Relaxed structures: Pnma SrHfO3(010) on P63/mmc InGaO3(11-20)

2 cells of SrHfO3(010) on 1 of InGaO3(11-20), with [001] along [1-100]; the film is strained by +4.1% and −0.1% in the plane and −0.8% along its normal. The learned potential PET-MAD placed the film on the substrate, for up to three pairs of terminations. DFT then relaxed up to 6 Å on each side of the interface, with the rest of the substrate held and the rest of the film rigid, and the same atoms of each slab alone.

The interface (22 Ga, 20 Hf, 22 In, 126 O and 20 Sr atoms), relaxed in r2SCAN+rVV10:
210
Lattice="5.753 0 0 0 12.0271 0 0 0 50.4" pbc="T T F"
O 4.141 1.071 6.808
O 3.847 4.84 6.76
O 1.613 7.084 6.808
O 1.907 10.853 6.763
O 0.245 3.335 6.867
O 5.511 9.346 6.865
Ga 4.187 2.96 7.041
In 0.028 5.654 6.965
Ga 1.568 8.974 7.04
In 5.726 11.667 6.964
In 2.872 0.064 8.384
O 0.965 1.006 8.404
In 2.881 6.08 8.383
O 4.788 7.021 8.403
O 2.98 2.9 8.509
Ga 1.085 2.981 8.496
O 2.774 8.911 8.509
Ga 4.669 8.995 8.494
O 1.109 4.961 8.669
O 4.646 10.973 8.668
O 0.05 2.939 10.129
O 3.876 4.973 10.125
O 5.703 8.95 10.129
O 1.877 10.986 10.125
In 5.741 0.053 10.175
O 3.823 1.057 10.179
Ga 3.882 3.018 10.19
In 0.012 6.068 10.175
O 1.93 7.071 10.179
Ga 1.872 9.032 10.19
In 2.877 0 11.812
O 0.959 1.052 11.812
Ga 0.959 3.007 11.812
O 2.877 3.007 11.812
O 0.959 4.962 11.812
In 2.877 6.014 11.812
O 4.794 7.065 11.812
O 2.877 9.02 11.812
Ga 4.794 9.02 11.812
O 4.794 10.976 11.812
In 0 0 13.473
O 3.835 1.052 13.473
O 0 3.007 13.473
Ga 3.835 3.007 13.473
O 3.835 4.962 13.473
In 0 6.014 13.473
O 1.918 7.065 13.473
O 0 9.02 13.473
Ga 1.918 9.02 13.473
O 1.918 10.976 13.473
In 2.877 0 15.133
O 0.959 1.052 15.133
Ga 0.959 3.007 15.133
O 2.877 3.007 15.133
O 0.959 4.962 15.133
In 2.877 6.014 15.133
O 4.794 7.065 15.133
O 2.877 9.02 15.133
Ga 4.794 9.02 15.133
O 4.794 10.976 15.133
In 0 0 16.794
O 3.835 1.052 16.794
O 0 3.007 16.794
Ga 3.835 3.007 16.794
O 3.835 4.962 16.794
In 0 6.014 16.794
O 1.918 7.065 16.794
O 0 9.02 16.794
Ga 1.918 9.02 16.794
O 1.918 10.976 16.794
In 2.877 0 18.455
O 0.959 1.052 18.455
Ga 0.959 3.007 18.455
O 2.877 3.007 18.455
O 0.959 4.962 18.455
In 2.877 6.014 18.455
O 4.794 7.065 18.455
O 2.877 9.02 18.455
Ga 4.794 9.02 18.455
O 4.794 10.976 18.455
In 0.003 0.026 20.094
O 3.836 1.071 20.081
Ga 3.824 3.029 20.121
O 5.741 2.965 20.1
In 0.002 6.04 20.095
O 1.911 7.08 20.07
O 0.005 8.983 20.108
Ga 1.924 9.046 20.108
O 1.916 10.993 20.141
O 3.837 4.974 20.155
O 1.049 4.933 21.636
O 4.72 10.973 21.647
O 2.916 8.882 21.741
In 2.91 0.138 21.803
O 2.833 2.86 21.776
Ga 0.915 2.977 21.765
In 2.853 6.147 21.797
Ga 4.813 9.007 21.764
O 0.909 1.026 21.854
O 4.848 7.035 21.858
O 5.669 3.283 23.343
In 5.72 5.657 23.293
O 2.07 10.927 23.335
In 0.041 11.713 23.317
O 3.679 4.949 23.423
O 1.746 7.071 23.413
Ga 1.938 9.001 23.388
O 5.747 9.312 23.378
O 3.999 1.028 23.52
Ga 3.724 2.984 23.451
O 2.811 2.933 25.237
O 2.502 8.943 25.298
O 0.34 0.039 25.374
O 0.131 5.908 25.369
Sr 2.742 5.875 25.412
Sr 2.898 11.83 25.416
Sr 0.179 2.648 25.604
Sr 5.673 8.568 25.613
O 4.465 10.207 27.098
O 4.196 1.189 27.202
O 4.579 4.108 27.241
O 4.116 7.186 27.167
Hf 2.965 2.865 27.335
Hf 2.849 8.89 27.344
Hf 5.716 5.817 27.392
Hf 0.001 11.856 27.375
O 1.631 4.511 27.544
O 1.344 1.487 27.611
O 1.262 7.504 27.615
O 1.574 10.501 27.671
Sr 2.845 0.059 29.391
O 3.255 2.765 29.389
Sr 0.049 3.017 29.407
O 5.36 5.755 29.406
Sr 2.833 6.066 29.388
O 3.253 8.77 29.38
Sr 0.031 9.053 29.425
O 5.364 11.762 29.4
O 1.275 1.516 31.121
O 1.612 4.526 31.121
O 1.275 7.529 31.121
O 1.612 10.539 31.121
Hf 2.881 2.853 31.41
Hf 0.005 5.859 31.411
Hf 2.881 8.867 31.41
Hf 0.005 11.872 31.411
O 4.149 1.179 31.697
O 4.491 4.184 31.699
O 4.149 7.193 31.697
O 4.491 10.197 31.699
Sr 5.72 2.667 33.43
O 2.482 2.968 33.43
Sr 2.919 5.675 33.431
O 0.404 5.976 33.43
Sr 5.72 8.68 33.43
O 2.482 8.982 33.43
Sr 2.919 11.688 33.431
O 0.404 11.99 33.43
O 4.153 1.182 35.161
O 4.492 4.184 35.161
O 4.153 7.195 35.161
O 4.492 10.198 35.161
Hf 2.882 2.853 35.45
Hf 0.005 5.859 35.451
Hf 2.882 8.867 35.45
Hf 0.005 11.872 35.451
O 1.278 1.516 35.741
O 1.613 4.526 35.738
O 1.278 7.529 35.741
O 1.613 10.54 35.738
Sr 2.844 0.031 37.47
O 3.281 2.738 37.47
Sr 0.043 3.037 37.469
O 5.359 5.742 37.47
Sr 2.844 6.045 37.47
O 3.281 8.752 37.47
Sr 0.043 9.05 37.469
O 5.359 11.756 37.47
O 1.275 1.516 39.2
O 1.612 4.526 39.2
O 1.275 7.529 39.2
O 1.612 10.539 39.2
Hf 2.892 2.883 39.469
Hf 5.743 5.888 39.47
Hf 2.892 8.897 39.469
Hf 5.743 11.902 39.47
O 4.139 1.17 39.767
O 4.501 4.175 39.771
O 4.139 7.183 39.767
O 4.501 10.188 39.771
O 2.53 2.887 41.506
O 0.361 5.902 41.506
O 2.53 8.9 41.506
O 0.361 11.915 41.506
Sr 5.713 2.811 41.653
Sr 2.926 5.82 41.656
Sr 5.713 8.825 41.653
Sr 2.926 11.834 41.656
O 4.31 1.341 43.262
O 4.334 4.347 43.26
O 4.31 7.354 43.262
O 4.334 10.36 43.26
Hf 2.825 2.847 43.426
Hf 0.062 5.856 43.426
Hf 2.825 8.861 43.426
Hf 0.062 11.869 43.426
O 1.435 1.36 43.641
O 1.456 4.369 43.632
O 1.435 7.373 43.641
O 1.456 10.382 43.632

The strained slab of Pnma SrHfO3(010) alone (20 Hf, 60 O and 20 Sr atoms), relaxed in r2SCAN+rVV10:
100
Lattice="5.753 0 0 0 12.0271 0 0 0 32" pbc="T T F"
O 0.399 0.034 6.868
O 2.479 3.043 6.867
O 0.399 6.051 6.868
O 2.48 9.056 6.868
Sr 0.104 2.528 7.04
Sr 2.775 5.536 7.039
Sr 0.104 8.545 7.04
Sr 2.776 11.549 7.041
O 4.077 1.097 8.582
O 4.556 4.104 8.58
O 4.075 7.109 8.583
O 4.555 10.117 8.582
Hf 2.891 2.804 8.833
Hf 5.74 5.811 8.833
Hf 2.89 8.817 8.834
Hf 5.74 11.823 8.834
O 1.211 1.573 9.143
O 1.668 4.581 9.143
O 1.21 7.588 9.144
O 1.668 10.594 9.143
Sr 2.84 0.051 10.918
O 3.282 2.739 10.887
Sr 0.039 3.056 10.919
O 5.349 5.743 10.888
Sr 2.84 6.063 10.919
O 3.283 8.752 10.888
Sr 0.039 9.069 10.919
O 5.349 11.758 10.888
O 1.272 1.514 12.614
O 1.609 4.524 12.614
O 1.272 7.527 12.614
O 1.609 10.537 12.614
Hf 2.878 2.851 12.904
Hf 0.001 5.856 12.905
Hf 2.878 8.865 12.904
Hf 0.001 11.87 12.905
O 4.146 1.177 13.19
O 4.488 4.181 13.193
O 4.146 7.191 13.19
O 4.488 10.195 13.193
Sr 5.717 2.664 14.924
O 2.478 2.966 14.923
Sr 2.915 5.673 14.924
O 0.401 5.974 14.924
Sr 5.717 8.678 14.924
O 2.478 8.98 14.923
Sr 2.915 11.686 14.924
O 0.401 11.987 14.924
O 4.149 1.18 16.654
O 4.489 4.182 16.655
O 4.149 7.193 16.654
O 4.489 10.195 16.655
Hf 2.879 2.851 16.944
Hf 0.002 5.856 16.944
Hf 2.879 8.865 16.944
Hf 0.002 11.87 16.944
O 1.274 1.514 17.234
O 1.61 4.524 17.232
O 1.274 7.527 17.234
O 1.61 10.538 17.232
Sr 2.841 0.029 18.964
O 3.278 2.736 18.963
Sr 0.039 3.035 18.962
O 5.355 5.74 18.963
Sr 2.841 6.043 18.964
O 3.278 8.75 18.963
Sr 0.039 9.048 18.962
O 5.355 11.754 18.963
O 1.272 1.514 20.693
O 1.609 4.524 20.693
O 1.272 7.527 20.693
O 1.609 10.537 20.693
Hf 2.889 2.881 20.962
Hf 5.739 5.886 20.964
Hf 2.889 8.895 20.962
Hf 5.739 11.9 20.964
O 4.136 1.167 21.26
O 4.498 4.173 21.264
O 4.136 7.181 21.26
O 4.498 10.186 21.264
O 2.526 2.885 23
O 0.358 5.9 23
O 2.526 8.898 23
O 0.358 11.913 23
Sr 5.709 2.809 23.147
Sr 2.923 5.818 23.149
Sr 5.709 8.823 23.147
Sr 2.923 11.832 23.149
O 4.306 1.339 24.756
O 4.331 4.345 24.754
O 4.306 7.352 24.756
O 4.331 10.358 24.754
Hf 2.822 2.845 24.919
Hf 0.058 5.853 24.919
Hf 2.822 8.859 24.919
Hf 0.058 11.867 24.919
O 1.431 1.358 25.134
O 1.453 4.366 25.125
O 1.431 7.371 25.134
O 1.453 10.38 25.125

The interface (22 Ga, 20 Hf, 22 In, 126 O and 20 Sr atoms), relaxed in r2SCAN+rVV10:
210
Lattice="5.753 0 0 0 12.0271 0 0 0 50.4" pbc="T T F"
O 4.141 1.071 6.905
O 3.847 4.84 6.857
O 1.613 7.084 6.905
O 1.907 10.853 6.86
O 0.245 3.335 6.963
O 5.511 9.346 6.962
Ga 4.187 2.96 7.138
In 0.028 5.654 7.061
Ga 1.568 8.974 7.137
In 5.726 11.667 7.061
In 2.872 0.064 8.481
O 0.965 1.006 8.501
In 2.881 6.08 8.479
O 4.788 7.021 8.5
O 2.98 2.9 8.606
Ga 1.085 2.981 8.592
O 2.774 8.911 8.605
Ga 4.669 8.995 8.591
O 1.109 4.961 8.766
O 4.646 10.973 8.765
O 0.05 2.939 10.226
O 3.876 4.973 10.221
O 5.703 8.95 10.226
O 1.877 10.986 10.222
In 5.741 0.053 10.272
O 3.823 1.057 10.276
Ga 3.882 3.018 10.287
In 0.012 6.068 10.271
O 1.93 7.071 10.276
Ga 1.872 9.032 10.287
In 2.877 0 11.909
O 0.959 1.052 11.909
Ga 0.959 3.007 11.909
O 2.877 3.007 11.909
O 0.959 4.962 11.909
In 2.877 6.014 11.909
O 4.794 7.065 11.909
O 2.877 9.02 11.909
Ga 4.794 9.02 11.909
O 4.794 10.976 11.909
In 0 0 13.569
O 3.835 1.052 13.569
O 0 3.007 13.569
Ga 3.835 3.007 13.569
O 3.835 4.962 13.569
In 0 6.014 13.569
O 1.918 7.065 13.569
O 0 9.02 13.569
Ga 1.918 9.02 13.569
O 1.918 10.976 13.569
In 2.877 0 15.23
O 0.959 1.052 15.23
Ga 0.959 3.007 15.23
O 2.877 3.007 15.23
O 0.959 4.962 15.23
In 2.877 6.014 15.23
O 4.794 7.065 15.23
O 2.877 9.02 15.23
Ga 4.794 9.02 15.23
O 4.794 10.976 15.23
In 0 0 16.891
O 3.835 1.052 16.891
O 0 3.007 16.891
Ga 3.835 3.007 16.891
O 3.835 4.962 16.891
In 0 6.014 16.891
O 1.918 7.065 16.891
O 0 9.02 16.891
Ga 1.918 9.02 16.891
O 1.918 10.976 16.891
In 2.877 0 18.552
O 0.959 1.052 18.552
Ga 0.959 3.007 18.552
O 2.877 3.007 18.552
O 0.959 4.962 18.552
In 2.877 6.014 18.552
O 4.794 7.065 18.552
O 2.877 9.02 18.552
Ga 4.794 9.02 18.552
O 4.794 10.976 18.552
In 5.746 0.005 20.229
O 3.833 1.033 20.201
Ga 3.828 3.003 20.192
O 5.731 2.963 20.177
O 3.847 4.968 20.199
In 5.742 6.06 20.191
O 1.922 7.088 20.186
O 0.014 8.997 20.213
Ga 1.941 9.033 20.232
O 1.911 10.979 20.232
O 2.82 2.949 21.795
Ga 0.929 3.019 21.814
O 0.941 4.979 21.763
In 2.845 6.036 21.819
In 2.873 0.007 21.87
O 4.814 7.05 21.948
O 2.966 8.976 21.867
Ga 4.896 9.024 21.918
O 4.817 10.977 21.903
O 0.896 1.058 21.954
O 5.655 3.279 23.371
O 3.736 1.053 23.521
Ga 3.721 3.018 23.489
O 3.477 4.933 23.481
In 5.715 5.861 23.467
O 1.866 6.946 23.533
O 0.269 9.1 23.458
In 5.723 -0.001 23.581
Ga 2.195 8.929 23.601
O 2.057 11.007 23.568
O 3.627 8.388 24.911
O 4.622 11.176 25.218
Hf 2.74 0.056 25.306
O 1.062 1.409 25.294
Hf 2.903 6.188 25.256
O 3.913 2.767 25.353
O 4.903 5.535 25.363
Hf 0.129 3.26 25.455
Hf 5.55 9.214 25.488
O 1.649 4.647 25.686
O 1.076 7.736 25.893
O 1.448 10.61 25.961
O 3.143 0.445 27.312
O 3.195 6.393 27.347
Sr 5.721 0.057 27.43
O 5.536 3.261 27.419
Sr 2.648 9.006 27.408
Sr 2.939 3.145 27.511
Sr 0.076 6.116 27.491
O 5.097 9.367 27.465
O 1.528 10.633 29.133
O 1.239 1.58 29.202
O 1.584 4.616 29.19
O 1.258 7.649 29.179
Hf 2.823 0.252 29.401
Hf 2.861 6.286 29.412
Hf 5.685 9.29 29.441
Hf 0.008 3.254 29.455
O 4.115 1.931 29.676
O 4.441 4.904 29.65
O 4.431 10.968 29.732
O 4.141 7.9 29.775
O 2.448 0.151 31.445
Sr 5.687 0.454 31.445
O 0.371 3.161 31.444
Sr 2.886 3.459 31.444
O 2.448 6.165 31.445
Sr 5.687 6.467 31.445
O 0.371 9.174 31.444
Sr 2.886 9.473 31.444
O 4.118 1.938 33.174
O 4.455 4.948 33.174
O 4.118 7.952 33.174
O 4.455 10.962 33.174
Hf 2.848 0.268 33.465
Hf 5.724 3.276 33.464
Hf 2.848 6.281 33.465
Hf 5.724 9.289 33.464
O 1.239 1.602 33.75
O 1.581 4.606 33.753
O 1.239 7.615 33.75
O 1.581 10.62 33.753
Sr 0.008 0.084 35.484
O 3.247 0.385 35.484
Sr 2.81 3.089 35.484
O 5.324 3.391 35.483
Sr 0.008 6.097 35.484
O 3.247 6.398 35.484
Sr 2.81 9.103 35.484
O 5.324 9.404 35.483
O 1.242 1.604 37.214
O 1.582 4.606 37.215
O 1.242 7.618 37.214
O 1.582 10.62 37.215
Hf 2.848 0.268 37.504
Hf 5.725 3.276 37.504
Hf 2.848 6.281 37.504
Hf 5.725 9.289 37.504
O 4.12 1.938 37.794
O 4.456 4.949 37.792
O 4.12 7.952 37.794
O 4.456 10.962 37.792
O 2.442 0.148 39.516
Sr 5.69 0.475 39.496
O 0.38 3.157 39.516
Sr 2.884 3.481 39.495
O 2.442 6.162 39.516
Sr 5.69 6.489 39.496
O 0.38 9.171 39.516
Sr 2.884 9.494 39.495
O 4.058 2.001 41.267
O 4.514 5.007 41.265
O 4.058 8.014 41.267
O 4.514 11.021 41.265
Hf 2.833 0.225 41.579
Hf 5.738 3.233 41.578
Hf 2.833 6.239 41.579
Hf 5.738 9.246 41.578
O 1.172 1.53 41.83
O 1.647 4.535 41.833
O 1.172 7.543 41.83
O 1.647 10.549 41.833
Sr 2.952 2.96 43.375
Sr 5.622 5.965 43.375
Sr 2.952 8.974 43.375
Sr 5.622 11.979 43.375
O 3.248 0.468 43.541
O 5.323 3.473 43.541
O 3.248 6.481 43.541
O 5.323 9.487 43.541

The strained slab of Pnma SrHfO3(010) alone (20 Hf, 60 O and 20 Sr atoms), relaxed in r2SCAN+rVV10:
100
Lattice="5.753 0 0 0 12.0271 0 0 0 32" pbc="T T F"
O 4.282 1.776 6.856
O 4.298 4.782 6.865
O 4.282 7.79 6.855
O 4.298 10.796 6.863
Hf 2.911 0.26 7.088
Hf 5.67 3.266 7.087
Hf 2.911 6.274 7.088
Hf 5.67 9.279 7.088
O 1.405 1.76 7.259
O 1.424 4.766 7.261
O 1.405 7.773 7.259
O 1.424 10.779 7.261
Sr 0.029 0.228 8.864
Sr 2.8 3.233 8.863
Sr 0.029 6.24 8.864
Sr 2.799 9.246 8.865
O 3.219 0.299 9.003
O 5.362 3.295 9.003
O 3.219 6.313 9.003
O 5.362 9.31 9.003
O 1.256 1.614 10.738
O 1.571 4.622 10.734
O 1.256 7.628 10.738
O 1.571 10.635 10.734
Hf 2.842 0.299 11.043
Hf 5.739 3.305 11.042
Hf 2.842 6.312 11.043
Hf 5.739 9.319 11.042
O 4.142 1.918 11.325
O 4.439 4.925 11.321
O 4.142 7.932 11.325
O 4.439 10.939 11.322
O 2.452 0.159 13.04
Sr 5.691 0.462 13.04
O 0.375 3.169 13.04
Sr 2.889 3.467 13.039
O 2.452 6.173 13.04
Sr 5.691 6.476 13.04
O 0.375 9.182 13.04
Sr 2.889 9.481 13.039
O 4.122 1.946 14.77
O 4.458 4.956 14.77
O 4.122 7.96 14.77
O 4.458 10.97 14.77
Hf 2.852 0.276 15.06
Hf 5.728 3.284 15.059
Hf 2.852 6.289 15.06
Hf 5.728 9.297 15.059
O 1.243 1.61 15.346
O 1.585 4.614 15.348
O 1.243 7.624 15.346
O 1.585 10.628 15.348
Sr 0.012 0.092 17.08
O 3.251 0.393 17.079
Sr 2.814 3.097 17.079
O 5.328 3.399 17.079
Sr 0.012 6.105 17.08
O 3.251 6.407 17.079
Sr 2.814 9.111 17.079
O 5.328 9.412 17.079
O 1.246 1.612 18.81
O 1.586 4.614 18.81
O 1.246 7.626 18.81
O 1.586 10.628 18.81
Hf 2.852 0.276 19.1
Hf 5.729 3.284 19.099
Hf 2.852 6.289 19.1
Hf 5.729 9.297 19.099
O 4.124 1.946 19.39
O 4.46 4.957 19.387
O 4.124 7.96 19.39
O 4.46 10.97 19.387
O 2.446 0.157 21.111
Sr 5.693 0.483 21.091
O 0.383 3.166 21.111
Sr 2.888 3.489 21.09
O 2.446 6.17 21.111
Sr 5.693 6.497 21.091
O 0.383 9.179 21.111
Sr 2.888 9.502 21.09
O 4.061 2.009 22.862
O 4.518 5.016 22.861
O 4.061 8.023 22.862
O 4.518 11.029 22.861
Hf 2.837 0.233 23.174
Hf 5.742 3.241 23.173
Hf 2.837 6.247 23.174
Hf 5.742 9.255 23.173
O 1.175 1.538 23.426
O 1.651 4.544 23.428
O 1.175 7.551 23.426
O 1.651 10.557 23.428
Sr 2.956 2.968 24.971
Sr 5.626 5.973 24.97
Sr 2.956 8.982 24.971
Sr 5.626 11.987 24.97
O 3.252 0.476 25.137
O 5.327 3.481 25.136
O 3.252 6.49 25.137
O 5.327 9.495 25.136
